Relaxed structures: Fm-3m Ag(110) on Pnma BaCu2S2(101)

5 cells of Ag(110) on 1 of BaCu2S2(101), with [001] along [010]; the film is strained by −1.9% and −4.3% in the plane and +3.4% along its normal. The learned potential PET-MAD placed the film on the substrate, for up to three pairs of terminations. DFT then relaxed up to 6 Å on each side of the interface, with the rest of the substrate held and the rest of the film rigid, and the same atoms of each slab alone.

The interface (Ag40Ba16Cu32S32), relaxed in r2SCAN+rVV10:
120
Lattice="4.003 0 0 0 13.818 0 0 0 51.84" pbc="T T F"
S 1.01 13.591 6.579
S 3.001 6.069 6.917
Cu 3.011 0.645 7.133
Ba 0.999 3.64 7.299
Cu 2.996 8.12 7.878
Cu 0.996 6.596 8.059
Ba 3.001 11.534 8.298
S 1.002 9.062 8.699
Cu 1.006 0.478 8.786
S 3.002 1.936 9.112
S 0.999 5.166 9.957
Cu 2.999 4.002 10.123
S 1.001 12.665 10.436
Cu 1 10.149 10.804
Ba 2.999 7.3 10.864
Cu 3.002 12.631 11.64
Ba 1.001 1.681 11.683
S 3.002 10.148 12.05
Cu 1.001 5.041 12.405
S 3.002 3.864 12.606
S 1.001 7.194 13.398
S 3.002 0.048 13.664
Cu 3.002 8.529 13.816
Ba 1.001 11.317 14.111
Cu 3.002 2.296 14.418
Cu 1.001 0.618 14.942
Ba 3.002 5.415 15.249
Cu 1.001 8.203 15.544
S 1.001 2.866 15.697
S 3.002 9.539 15.962
S 1.001 12.869 16.755
Cu 3.002 11.691 16.955
S 1.001 6.584 17.31
Ba 3.002 1.233 17.677
Cu 1.001 4.101 17.72
Cu 3.002 6.521 18.503
Ba 1.001 9.389 18.546
S 3.002 4.038 18.913
Cu 1.001 12.749 19.268
S 3.002 11.572 19.468
S 1.001 1.084 20.261
S 3.002 7.756 20.526
Cu 3.002 2.419 20.679
Ba 1.001 5.207 20.974
Cu 3.002 10.004 21.281
Cu 1.001 8.326 21.805
Ba 3.002 13.123 22.112
Cu 1.001 2.093 22.407
S 1.001 10.574 22.559
S 3.002 3.429 22.825
S 1.001 6.759 23.617
Cu 3.002 5.581 23.818
S 1.001 0.474 24.173
Ba 3.002 8.941 24.54
Cu 1.001 11.809 24.583
Cu 3.002 0.411 25.365
Ba 1.001 3.279 25.409
S 3.002 11.746 25.775
Cu 1.001 6.639 26.131
S 3.002 5.462 26.331
S 1.001 8.792 27.123
S 3.002 1.646 27.389
Cu 3.002 10.127 27.542
Ba 1.001 12.915 27.836
Cu 3.001 3.897 28.161
Cu 1 2.248 28.625
Ba 3.002 7.001 29.039
Cu 1 9.747 29.3
S 1.001 4.455 29.483
S 3.003 11.128 29.686
S 1.002 0.693 30.349
Cu 3.003 13.328 30.536
S 1.001 8.233 31.153
Ba 3.003 2.743 31.453
Cu 1.001 5.668 31.575
Ba 1.003 11.08 32.236
Cu 3.003 8.021 32.363
S 3.003 5.574 32.652
S 3.005 13.477 32.869
Cu 1.004 0.242 33.814
Ag 3.007 4.155 34.835
Ag 3.007 6.924 34.834
Ag 3.006 9.619 34.77
Ag 3.006 1.447 35.031
Ag 3.007 12.362 35.128
Ag 1.005 2.783 36.331
Ag 1.005 8.274 36.294
Ag 1.005 5.528 36.358
Ag 1.005 10.998 36.407
Ag 1.006 0.007 36.502
Ag 3.007 4.143 37.837
Ag 3.007 6.9 37.821
Ag 3.007 1.388 37.943
Ag 3.007 9.648 37.857
Ag 3.007 12.414 37.954
Ag 1.006 2.771 39.343
Ag 1.006 8.273 39.319
Ag 1.006 5.521 39.355
Ag 1.006 11.024 39.375
Ag 1.006 13.809 39.409
Ag 3.007 1.371 40.86
Ag 3.007 4.134 40.86
Ag 3.007 6.898 40.86
Ag 3.007 9.662 40.86
Ag 3.007 12.425 40.86
Ag 1.004 2.756 42.34
Ag 1.004 5.52 42.34
Ag 1.004 8.284 42.34
Ag 1.004 11.047 42.34
Ag 1.004 13.811 42.34
Ag 3.004 1.37 43.869
Ag 3.004 4.134 43.869
Ag 3.004 6.898 43.869
Ag 3.004 9.661 43.869
Ag 3.004 12.425 43.869
Ag 1 2.752 45.275
Ag 1 5.516 45.275
Ag 1 8.279 45.275
Ag 1 11.043 45.275
Ag 1 13.807 45.275

The strained slab of Fm-3m Ag(110) alone (Ag40), relaxed in r2SCAN+rVV10:
40
Lattice="4.003 0 0 0 13.818 0 0 0 24" pbc="T T F"
Ag 3.009 1.372 6.829
Ag 3.009 4.136 6.828
Ag 3.009 6.9 6.828
Ag 3.009 9.664 6.828
Ag 3.009 12.428 6.829
Ag 1.008 2.755 8.24
Ag 1.008 5.518 8.24
Ag 1.008 8.282 8.239
Ag 1.008 11.045 8.24
Ag 1.008 13.809 8.242
Ag 3.01 1.373 9.767
Ag 3.01 4.136 9.765
Ag 3.01 6.9 9.766
Ag 3.01 9.663 9.765
Ag 3.01 12.427 9.767
Ag 1.008 2.754 11.233
Ag 1.008 5.518 11.232
Ag 1.008 8.281 11.232
Ag 1.008 11.044 11.233
Ag 1.008 13.808 11.233
Ag 3.01 1.371 12.751
Ag 3.01 4.135 12.751
Ag 3.01 6.899 12.751
Ag 3.01 9.662 12.751
Ag 3.01 12.426 12.751
Ag 1.007 2.757 14.231
Ag 1.007 5.521 14.231
Ag 1.007 8.284 14.231
Ag 1.007 11.048 14.231
Ag 1.007 13.811 14.231
Ag 3.007 1.371 15.759
Ag 3.007 4.134 15.759
Ag 3.007 6.898 15.759
Ag 3.007 9.662 15.759
Ag 3.007 12.425 15.759
Ag 1.003 2.753 17.166
Ag 1.003 5.516 17.166
Ag 1.003 8.28 17.166
Ag 1.003 11.043 17.166
Ag 1.003 13.807 17.166

The interface (Ag40Ba16Cu32S32), relaxed in r2SCAN+rVV10:
120
Lattice="4.003 0 0 0 13.818 0 0 0 51.84" pbc="T T F"
S 0.993 11.315 6.557
S 1.007 5.126 7.025
Cu 2.992 10.472 7.182
Ba 2.998 13.487 7.566
Cu 0.998 3.072 7.851
Cu 3.007 5.098 8.102
Ba 0.999 7.767 8.385
S 2.999 2.381 8.75
Cu 0.998 11.154 9.037
S 3.003 9.895 9.398
S 1.002 13.27 10.094
S 3.005 6.178 10.341
Cu 3.003 0.844 10.521
Ba 0.999 3.646 10.84
Cu 2.997 8.368 11.207
Cu 0.998 6.708 11.652
Ba 3.002 11.525 11.958
Cu 1.001 0.495 12.253
S 1.001 8.976 12.405
S 3.002 1.831 12.671
S 1.001 5.161 13.463
Cu 3.002 3.983 13.664
S 1.001 12.694 14.019
Ba 3.002 7.343 14.386
Cu 1.001 10.211 14.429
Cu 3.002 12.631 15.212
Ba 1.001 1.681 15.255
S 3.002 10.148 15.621
Cu 1.001 5.041 15.977
S 3.002 3.864 16.177
S 1.001 7.194 16.97
S 3.002 0.048 17.235
Cu 3.002 8.529 17.388
Ba 1.001 11.317 17.683
Cu 3.002 2.296 17.99
Cu 1.001 0.618 18.513
Ba 3.002 5.415 18.821
Cu 1.001 8.203 19.116
S 1.001 2.866 19.268
S 3.002 9.539 19.534
S 1.001 12.869 20.326
Cu 3.002 11.691 20.526
S 1.001 6.584 20.882
Ba 3.002 1.233 21.248
Cu 1.001 4.101 21.292
Cu 3.002 6.521 22.074
Ba 1.001 9.389 22.117
S 3.002 4.038 22.484
Cu 1.001 12.749 22.84
S 3.002 11.572 23.04
S 1.001 1.084 23.832
S 3.002 7.756 24.098
Cu 3.002 2.419 24.25
Ba 1.001 5.207 24.545
Cu 3.002 10.004 24.853
Cu 1.001 8.326 25.376
Ba 3.002 13.123 25.683
Cu 1.001 2.093 25.978
S 1.001 10.574 26.131
S 3.002 3.429 26.396
S 1.001 6.759 27.189
Cu 3.002 5.581 27.389
S 1.001 0.474 27.745
Ba 3.002 8.931 28.063
Cu 1.001 11.806 28.142
Cu 3.002 0.44 28.991
Ba 1.001 3.268 29.002
S 3.002 11.769 29.303
Cu 1.002 6.625 29.666
S 3.003 5.452 29.852
S 1 8.733 30.633
Cu 2.998 10.11 30.956
S 3.002 1.59 31.079
Ba 1.001 12.931 31.445
Cu 3.003 3.903 31.7
Cu 1 2.256 32.257
Ba 3.003 7.054 32.486
Cu 1.001 9.872 32.724
S 1.002 4.52 32.767
S 3.003 11.04 33.033
Ag 1.001 0.311 34.812
Ag 1.002 3.015 34.877
Ag 1.002 8.533 35.007
Ag 1.002 11.339 34.963
Ag 1.002 5.786 35.074
Ag 3.003 1.644 36.316
Ag 3.003 12.727 36.362
Ag 3.003 4.391 36.462
Ag 3.003 7.174 36.452
Ag 3.003 9.946 36.459
Ag 1.002 0.262 37.858
Ag 1.002 3.008 37.869
Ag 1.002 8.567 37.942
Ag 1.002 11.338 37.892
Ag 1.002 5.78 37.951
Ag 3.003 1.631 39.337
Ag 3.003 4.391 39.417
Ag 3.003 7.177 39.393
Ag 3.003 9.95 39.403
Ag 3.003 12.706 39.372
Ag 1.002 0.262 40.888
Ag 1.002 3.025 40.888
Ag 1.002 5.789 40.888
Ag 1.002 8.553 40.888
Ag 1.002 11.316 40.888
Ag 3.001 1.647 42.369
Ag 3.001 4.411 42.369
Ag 3.001 7.175 42.369
Ag 3.001 9.938 42.369
Ag 3.001 12.702 42.369
Ag 0.999 0.261 43.897
Ag 0.999 3.025 43.897
Ag 0.999 5.788 43.897
Ag 0.999 8.552 43.897
Ag 0.999 11.316 43.897
Ag 2.998 1.643 45.304
Ag 2.998 4.407 45.304
Ag 2.998 7.17 45.304
Ag 2.998 9.934 45.304
Ag 2.998 12.697 45.304

The interface (Ag40Ba16Cu32S32), relaxed in r2SCAN+rVV10:
120
Lattice="4.003 0 0 0 13.818 0 0 0 53.76" pbc="T T F"
S 1.002 4.629 7.077
Cu 3 5.043 7.819
Ba 0.996 7.676 7.936
S 3 9.978 8.639
Cu 0.999 11.104 8.785
S 1.002 13.327 9.488
S 3.004 6.244 9.923
Cu 3.002 0.431 10.044
Ba 1.001 3.598 10.113
Cu 2.993 8.517 10.535
Cu 0.999 6.721 11.118
Ba 3 11.479 11.431
Cu 0.998 0.459 11.696
S 0.999 8.999 11.84
S 3.004 1.889 11.948
S 1.001 5.161 12.861
Cu 3.002 3.983 13.062
S 1.001 12.694 13.417
Ba 3.002 7.343 13.784
Cu 1.001 10.211 13.827
Cu 3.002 12.631 14.61
Ba 1.001 1.681 14.653
S 3.002 10.148 15.019
Cu 1.001 5.041 15.375
S 3.002 3.864 15.575
S 1.001 7.194 16.367
S 3.002 0.048 16.633
Cu 3.002 8.529 16.786
Ba 1.001 11.317 17.081
Cu 3.002 2.296 17.388
Cu 1.001 0.618 17.911
Ba 3.002 5.415 18.219
Cu 1.001 8.203 18.513
S 1.001 2.866 18.666
S 3.002 9.539 18.932
S 1.001 12.869 19.724
Cu 3.002 11.691 19.924
S 1.001 6.584 20.28
Ba 3.002 1.233 20.646
Cu 1.001 4.101 20.69
Cu 3.002 6.521 21.472
Ba 1.001 9.389 21.515
S 3.002 4.038 21.882
Cu 1.001 12.749 22.237
S 3.002 11.572 22.438
S 1.001 1.084 23.23
S 3.002 7.756 23.496
Cu 3.002 2.419 23.648
Ba 1.001 5.207 23.943
Cu 3.002 10.004 24.251
Cu 1.001 8.326 24.774
Ba 3.002 13.123 25.081
Cu 1.001 2.093 25.376
S 1.001 10.574 25.529
S 3.002 3.429 25.794
S 1.001 6.759 26.587
Cu 3.002 5.581 26.787
S 1.001 0.474 27.142
Ba 3.002 8.941 27.509
Cu 1.001 11.809 27.552
Cu 3.002 0.411 28.335
Ba 1.001 3.279 28.378
S 3.002 11.746 28.745
Cu 1.001 6.639 29.1
S 3.002 5.497 29.26
S 0.999 8.771 30.156
S 2.997 1.601 30.355
Cu 2.999 10.188 30.502
Ba 0.999 12.891 30.822
Cu 2.996 3.92 31.015
Cu 0.992 2.083 31.599
Ba 2.999 7.108 31.896
S 0.994 4.39 32.16
Cu 0.994 10.113 32.251
S 2.996 10.937 32.78
S 0.988 0.489 33.516
Cu 2.989 13.099 33.835
Cu 0.998 5.563 34.134
Ba 2.984 2.811 34.155
S 2.999 6.235 34.832
Ag 0.943 13.076 36.043
Ag 0.94 10.312 36.146
Ag 0.944 7.556 36.319
Ag 0.951 1.965 36.631
Ag 0.944 4.682 36.57
Ag 2.944 11.684 37.575
Ag 2.941 8.944 37.709
Ag 2.95 0.541 37.816
Ag 2.943 6.171 37.926
Ag 2.945 3.351 37.987
Ag 0.941 10.303 39.202
Ag 0.945 13.018 39.236
Ag 0.942 7.567 39.303
Ag 0.942 1.958 39.444
Ag 0.942 4.778 39.419
Ag 2.944 11.657 40.717
Ag 2.944 0.574 40.812
Ag 2.944 6.175 40.84
Ag 2.943 8.933 40.76
Ag 2.944 3.375 40.865
Ag 0.942 1.999 42.312
Ag 0.942 4.763 42.312
Ag 0.942 7.526 42.312
Ag 0.942 10.29 42.312
Ag 0.942 13.054 42.312
Ag 2.942 0.621 43.792
Ag 2.942 3.385 43.792
Ag 2.942 6.148 43.792
Ag 2.942 8.912 43.792
Ag 2.942 11.676 43.792
Ag 0.939 1.999 45.321
Ag 0.939 4.762 45.321
Ag 0.939 7.526 45.321
Ag 0.939 10.29 45.321
Ag 0.939 13.053 45.321
Ag 2.938 0.617 46.727
Ag 2.938 3.381 46.727
Ag 2.938 6.144 46.727
Ag 2.938 8.908 46.727
Ag 2.938 11.671 46.727
